Relaxed surfaces of ZrInCu4 (F-43m)

Miller indices refer to the conventional cell with roughly a = 7.0 Å. A slab's termination, or an adsorbate's site, needn't be the most stable one. Unless it was free, the lattice is the bulk crystal's, which may come from another functional.

A (111) slab (8 Cu, 2 In and 2 Zr atoms), relaxed in RPBE with the first 6 atoms held:
12
Lattice="5.0831 0 0 -2.5416 4.4021 0 0 0 21.7422" pbc="T T F"
In 2.542 1.467 6.243
Cu 0 2.935 6.659
Zr 0 0 7.294
Cu -1.266 2.204 8.842
Cu 1.266 2.204 8.842
Cu 0 4.396 8.842
In 0 0 10.375
Cu 2.542 1.467 10.94
Zr 0 2.935 11.521
Cu 1.262 0.728 12.977
Cu 3.821 0.728 12.977
Cu 2.542 2.945 12.977

A (111) slab (8 Cu, 2 In and 2 Zr atoms), relaxed in RPBE with the first 6 atoms held:
12
Lattice="5.0831 0 0 -2.5416 4.4021 0 0 0 21.7422" pbc="T T F"
Cu 1.262 0.729 6.287
Cu 3.821 0.729 6.287
Cu 2.542 2.944 6.287
Zr 0 2.935 7.804
Cu 2.542 1.467 8.317
In 0 0 8.842
Cu -1.262 2.206 10.421
Cu 1.262 2.206 10.421
Cu 0 4.392 10.421
Zr 0 0 11.958
Cu 0 2.935 12.603
In 2.542 1.467 13.016

A (111) slab with H added as an adsorbate (8 Cu, 1 H, 2 In and 2 Zr atoms), relaxed in RPBE with the first 6 atoms held:
13
Lattice="5.0831 0 0 -2.5416 4.4021 0 0 0 21.7422" pbc="T T F"
In 2.542 1.467 6.243
Cu 0 2.935 6.659
Zr 0 0 7.294
Cu -1.266 2.204 8.842
Cu 1.266 2.204 8.842
Cu 0 4.396 8.842
In 5.066 0.01 10.368
Cu 2.519 1.48 10.934
Zr -0.013 2.942 11.628
Cu 1.223 0.75 12.972
Cu 3.777 0.754 13.004
Cu 2.504 2.968 12.972
H -0.984 3.503 13.459

A (111) slab with H added as an adsorbate (8 Cu, 1 H, 2 In and 2 Zr atoms), relaxed in RPBE with the first 6 atoms held:
13
Lattice="5.0831 0 0 -2.5416 4.4021 0 0 0 21.7422" pbc="T T F"
In 2.542 1.467 6.243
Cu 0 2.935 6.659
Zr 0 0 7.294
Cu -1.266 2.204 8.842
Cu 1.266 2.204 8.842
Cu 0 4.396 8.842
In 0 0 10.346
Cu 2.541 1.467 10.992
Zr 0 2.935 11.472
Cu 1.255 0.725 13.006
Cu 3.827 0.725 13.007
Cu 2.541 2.952 13.007
H 0 0 13.986

A (111) slab with H added as an adsorbate (8 Cu, 1 H, 2 In and 2 Zr atoms), relaxed in RPBE with the first 6 atoms held:
13
Lattice="5.0831 0 0 -2.5416 4.4021 0 0 0 21.7422" pbc="T T F"
In 2.542 1.467 6.243
Cu 0 2.935 6.659
Zr 0 0 7.294
Cu -1.266 2.204 8.842
Cu 1.266 2.204 8.842
Cu 0 4.396 8.842
In 0 0 10.352
Cu 2.542 1.467 10.955
Zr 0 2.935 11.631
Cu 1.261 0.728 12.999
Cu 3.822 0.728 12.999
Cu 2.542 2.946 12.999
H 0 2.935 13.619

A (111) slab with CH3 added as an adsorbate (1 C, 8 Cu, 3 H, 2 In and 2 Zr atoms), relaxed in RPBE with the first 6 atoms held:
16
Lattice="5.0831 0 0 -2.5416 4.4021 0 0 0 21.7422" pbc="T T F"
In 2.542 1.467 6.243
Cu 0 2.935 6.659
Zr 0 0 7.294
Cu -1.266 2.204 8.842
Cu 1.266 2.204 8.842
Cu 0 4.396 8.842
In -2.52 4.389 10.346
Cu 2.476 1.505 10.982
Zr 0.045 2.911 11.472
Cu 3.92 0.672 12.78
Cu 1.348 0.641 13.06
Cu 2.66 2.913 13.059
C -1.564 3.84 14.822
H -0.651 3.325 15.133
H 0.962 0.447 15.272
H 2.649 3.322 15.264

A (111) slab with CH3 added as an adsorbate (1 C, 8 Cu, 3 H, 2 In and 2 Zr atoms), relaxed in RPBE with the first 6 atoms held:
16
Lattice="5.0831 0 0 -2.5416 4.4021 0 0 0 21.7422" pbc="T T F"
In 2.542 1.467 6.243
Cu 0 2.935 6.659
Zr 0 0 7.294
Cu -1.266 2.204 8.842
Cu 1.266 2.204 8.842
Cu 0 4.396 8.842
In -2.541 4.401 10.342
Cu 2.542 1.467 11.005
Zr 0.001 2.934 11.431
Cu 1.243 0.714 12.977
Cu 3.845 0.714 12.974
Cu 2.544 2.967 12.978
C -2.533 4.394 14.758
H 0.892 0.499 15.181
H 4.21 0.503 15.18
H 2.548 3.375 15.182

A (111) slab with CH3 added as an adsorbate (1 C, 8 Cu, 3 H, 2 In and 2 Zr atoms), relaxed in RPBE with the first 6 atoms held:
16
Lattice="5.0831 0 0 -2.5416 4.4021 0 0 0 21.7422" pbc="T T F"
In 2.542 1.467 6.243
Cu 0 2.935 6.659
Zr 0 0 7.294
Cu -1.266 2.204 8.842
Cu 1.266 2.204 8.842
Cu 0 4.396 8.842
In 0.015 0.008 10.384
Cu 2.56 1.478 10.897
Zr 0.067 2.974 11.599
Cu 1.258 0.726 12.833
Cu 3.823 0.766 12.972
Cu 2.575 2.928 12.972
C -1 2.358 14.476
H -0.057 2.902 14.603
H 4.177 1.396 15.019
H 3.297 2.92 15.019

A (111) slab with CH3 added as an adsorbate (1 C, 8 Cu, 3 H, 2 In and 2 Zr atoms), relaxed in RPBE with the first 6 atoms held:
16
Lattice="5.0831 0 0 -2.5416 4.4021 0 0 0 21.7422" pbc="T T F"
Cu 1.262 0.729 6.287
Cu 3.821 0.729 6.287
Cu 2.542 2.944 6.287
Zr 0 2.935 7.804
Cu 2.542 1.467 8.317
In 0 0 8.842
Cu -1.258 2.212 10.352
Cu 1.256 2.212 10.351
Cu -0.001 4.39 10.352
Zr -0.003 0.008 12.432
Cu -0.003 2.942 12.458
In 2.539 1.475 12.808
C -0.006 0.014 14.729
H 0.004 1.039 15.131
H -1.665 3.895 15.132
H 1.642 3.912 15.131
